Relaxed structures: Co(0001) on ZnWO4(010) (wolframite structure)

The metal film is strained to fit the substrate, and the learned potential PET-MAD placed it. DFT then relaxed the substrate's upper half and the film's two nearest planes, with the rest of the film rigid.

The substrate's slab alone (48 O, 12 W and 12 Zn atoms), relaxed in r2SCAN+rVV10:
72
Lattice="-4.8632 -4.6569 0 4.9774 -9.3138 0 0 0 28.8447" pbc="T T F"
O -0.241 -10.504 5.5
O -2.04 -8.113 5.503
O 2.861 -8.113 5.503
O -0.279 -5.847 5.5
O -2.078 -3.456 5.503
O -0.317 -1.19 5.5
Zn 1.31 -9.308 6.032
Zn -3.629 -4.651 6.032
Zn 1.272 -4.651 6.032
W -1.123 -11.633 6.558
W -1.161 -6.977 6.558
W -1.199 -2.32 6.558
O 0.385 -12.67 7.081
O 2.268 -10.606 7.081
O 0.347 -8.013 7.081
O -2.671 -5.949 7.081
O 2.23 -5.949 7.081
O 0.309 -3.357 7.081
O -0.21 -10.627 8.253
O -2.083 -7.998 8.256
O 2.818 -7.998 8.256
O -0.248 -5.97 8.253
O -2.121 -3.341 8.256
O -0.286 -1.313 8.253
W 1.323 -11.645 8.725
W -3.616 -6.988 8.725
W 1.285 -6.988 8.725
Zn -1.148 -9.316 9.477
Zn 3.753 -9.316 9.477
Zn -1.186 -4.659 9.477
O 0.579 -12.837 9.826
O 2.062 -10.447 9.826
O 0.541 -8.18 9.826
O -2.878 -5.79 9.826
O 2.024 -5.79 9.826
O 0.503 -3.523 9.826
O -0.389 -10.447 11.219
O -1.909 -8.18 11.219
O 2.992 -8.18 11.219
O -0.427 -5.79 11.219
O -1.947 -3.523 11.219
O -0.465 -1.134 11.219
Zn 1.302 -9.314 11.568
Zn -3.637 -4.657 11.568
Zn 1.264 -4.657 11.568
W -1.168 -6.985 12.32
W 3.733 -6.985 12.32
W -1.206 -2.328 12.32
O 0.403 -12.658 12.79
O 2.238 -10.629 12.789
O 0.365 -8.001 12.79
O -2.701 -5.973 12.789
O 2.2 -5.973 12.789
O 0.327 -3.344 12.79
O -0.19 -10.613 13.963
O -2.111 -8.02 13.963
O 2.79 -8.02 13.963
O -0.228 -5.957 13.963
O -2.149 -3.363 13.963
O -0.266 -1.3 13.963
W 1.319 -11.647 14.486
W 1.281 -6.99 14.486
W 1.243 -2.333 14.486
Zn -1.151 -9.318 15.011
Zn 3.75 -9.318 15.011
Zn -1.19 -4.661 15.011
O 0.438 -12.779 15.541
O 2.199 -10.513 15.54
O 0.4 -8.122 15.541
O -2.74 -5.856 15.54
O 2.161 -5.856 15.54
O 0.362 -3.465 15.541

The strained film alone (52 Co atoms), relaxed in r2SCAN+rVV10:
52
Lattice="-4.8632 -4.6569 0 4.9774 -9.3138 0 0 0 28.8447" pbc="T T F"
Co -0.743 -11.957 17.887
Co 1.511 -10.883 17.887
Co 3.764 -9.808 17.887
Co -0.386 -9.45 17.887
Co 1.867 -8.375 17.887
Co -2.283 -8.017 17.887
Co -0.03 -6.942 17.887
Co 2.224 -5.868 17.887
Co -1.926 -5.509 17.887
Co 0.327 -4.435 17.887
Co -3.823 -4.077 17.887
Co -1.57 -3.002 17.887
Co 0.683 -1.927 17.887
Co 0.699 -12.033 19.813
Co 2.952 -10.959 19.813
Co -1.198 -10.601 19.813
Co 1.056 -9.526 19.813
Co 3.309 -8.451 19.813
Co -0.841 -8.093 19.813
Co 1.412 -7.018 19.813
Co -2.738 -6.66 19.813
Co -0.485 -5.585 19.813
Co 1.769 -4.511 19.813
Co -2.381 -4.153 19.813
Co -0.128 -3.078 19.813
Co 0.228 -0.57 19.813
Co -0.742 -11.963 21.846
Co 1.511 -10.888 21.846
Co 3.765 -9.814 21.846
Co -0.385 -9.455 21.846
Co 1.868 -8.381 21.846
Co -2.282 -8.022 21.846
Co -0.029 -6.948 21.846
Co 2.224 -5.873 21.846
Co -1.926 -5.515 21.846
Co 0.328 -4.44 21.846
Co -3.823 -4.082 21.846
Co -1.569 -3.007 21.846
Co 0.684 -1.933 21.846
Co 0.641 -12.082 23.85
Co 2.895 -11.008 23.85
Co -1.255 -10.649 23.85
Co 0.998 -9.575 23.85
Co 3.251 -8.5 23.85
Co -0.899 -8.142 23.85
Co 1.354 -7.067 23.85
Co -2.796 -6.709 23.85
Co -0.542 -5.634 23.85
Co 1.711 -4.56 23.85
Co -2.439 -4.201 23.85
Co -0.186 -3.127 23.85
Co 0.171 -0.619 23.85
